Relaxed structures: Sb(0001) on HfO2(−111) (baddeleyite structure)

The metal film is strained to fit the substrate, and the learned potential PET-MAD placed it. DFT then relaxed the substrate's upper half and the film's two nearest planes, with the rest of the film rigid.

The substrate's slab alone (36 Hf and 72 O atoms), relaxed in r2SCAN+rVV10:
108
Lattice="3.222 6.5133 0 -16.8842 6.5133 0 0 0 31.1795" pbc="T T F"
O -15.181 8.103 5.5
O -8.479 8.103 5.5
O -1.777 8.103 5.5
O -2.051 2.442 5.941
O -12.233 8.955 5.941
O -5.531 8.955 5.941
O -10.218 5.781 6.031
O -3.516 5.781 6.031
O -13.698 12.294 6.031
Hf -0.054 1.502 6.378
O -6.609 3.618 6.38
O 0.093 3.618 6.38
Hf -10.236 8.015 6.378
Hf -3.534 8.015 6.378
O -10.089 10.131 6.38
Hf -8.599 4.388 6.647
Hf -1.897 4.388 6.647
Hf -12.079 10.902 6.647
O -13.938 5.974 6.684
O -7.236 5.974 6.684
O -0.534 5.974 6.684
Hf -3.646 1.513 6.936
Hf -12 5.097 6.925
Hf -5.298 5.097 6.925
Hf 1.404 5.097 6.925
Hf -13.828 8.026 6.936
Hf -7.126 8.026 6.936
O -3.848 3.661 7.434
O -14.03 10.174 7.434
O -7.328 10.174 7.434
O -11.832 7.061 7.64
O -5.13 7.061 7.64
O 1.572 7.061 7.64
O -15.767 7.959 7.983
O -9.065 7.959 7.983
O -2.363 7.959 7.983
O -8.364 4.091 8.615
O -1.662 4.091 8.615
O -11.844 10.605 8.615
O -12.285 4.788 8.985
O -5.583 4.788 8.985
O 1.119 4.788 8.985
O -3.37 1.727 9.221
O -13.552 8.24 9.221
O -6.85 8.24 9.221
Hf -3.614 3.913 9.527
Hf -13.796 10.426 9.527
Hf -7.094 10.426 9.527
O -10.112 5.942 9.63
O -3.41 5.943 9.63
O -13.592 12.456 9.63
Hf -12.056 6.828 9.787
Hf -5.354 6.828 9.787
Hf 1.348 6.828 9.787
Hf -15.526 7.497 9.957
Hf -8.824 7.497 9.957
Hf -2.122 7.497 9.957
O -0.588 1.893 10.105
O -10.77 8.407 10.105
O -4.068 8.407 10.105
Hf -7.101 3.93 10.23
Hf -0.399 3.93 10.23
Hf -10.581 10.444 10.23
O -14.008 6.084 10.524
O -7.306 6.084 10.524
O -0.604 6.084 10.524
O -5.117 3.031 10.762
O -15.299 9.545 10.762
O -8.597 9.545 10.762
O -9.042 3.739 11.138
O -2.34 3.739 11.138
O -12.522 10.252 11.138
O -11.81 6.378 11.766
O -5.107 6.378 11.766
O 1.595 6.378 11.766
O -15.741 7.266 12.1
O -9.04 7.266 12.1
O -2.337 7.266 12.1
O -6.851 4.163 12.325
O -0.149 4.163 12.325
O -10.331 10.677 12.325
Hf -5.395 2.723 12.814
Hf 1.307 2.723 12.814
Hf -13.745 6.307 12.821
Hf -7.043 6.307 12.821
Hf -0.341 6.307 12.821
Hf -8.875 9.236 12.814
O -3.459 1.847 13.067
Hf -8.8 3.433 13.105
Hf -2.098 3.433 13.105
O -13.641 8.36 13.067
O -6.939 8.36 13.067
Hf -12.28 9.947 13.105
O -10.789 4.202 13.366
O -4.087 4.202 13.366
Hf -10.636 6.32 13.368
Hf -3.934 6.32 13.368
Hf 2.768 6.32 13.368
O -14.269 10.716 13.366
O -0.474 2.035 13.71
O -10.656 8.548 13.71
O -3.955 8.548 13.71
O -8.645 5.381 13.813
O -1.943 5.381 13.813
O -12.125 11.894 13.813
O -12.393 6.234 14.253
O -5.691 6.234 14.253
O 1.012 6.234 14.253

The strained film alone (48 Sb atoms), relaxed in r2SCAN+rVV10:
48
Lattice="3.222 6.5133 0 -16.8842 6.5133 0 0 0 31.1795" pbc="T T F"
Sb -1.392 2.339 15.796
Sb -5.613 3.967 15.796
Sb 2.329 4.781 15.796
Sb -9.834 5.595 15.796
Sb -1.892 6.41 15.796
Sb -14.055 7.224 15.796
Sb -6.113 8.038 15.796
Sb -10.334 9.666 15.796
Sb 1.229 2.589 17.295
Sb -2.992 4.218 17.295
Sb -7.213 5.846 17.295
Sb 0.73 6.66 17.295
Sb -11.434 7.474 17.295
Sb -3.491 8.288 17.295
Sb -7.713 9.917 17.295
Sb -11.934 11.545 17.295
Sb -0.147 0.374 19.648
Sb -4.368 2.003 19.648
Sb -8.589 3.631 19.648
Sb -0.647 4.445 19.648
Sb -12.81 5.26 19.648
Sb -4.868 6.074 19.648
Sb -9.089 7.702 19.648
Sb -13.31 9.33 19.648
Sb -1.721 2.274 21.159
Sb -5.942 3.902 21.159
Sb 2.001 4.717 21.159
Sb -10.163 5.531 21.159
Sb -2.22 6.345 21.159
Sb -14.384 7.159 21.159
Sb -6.441 7.973 21.159
Sb -10.662 9.602 21.159
Sb 0.927 2.546 23.43
Sb -3.294 4.174 23.43
Sb -7.515 5.802 23.43
Sb 0.427 6.616 23.43
Sb -11.736 7.431 23.43
Sb -3.794 8.245 23.43
Sb -8.015 9.873 23.43
Sb -12.236 11.501 23.43
Sb -0.147 0.374 24.94
Sb -4.368 2.003 24.94
Sb -8.589 3.631 24.94
Sb -0.647 4.445 24.94
Sb -12.81 5.26 24.94
Sb -4.868 6.074 24.94
Sb -9.089 7.702 24.94
Sb -13.31 9.33 24.94
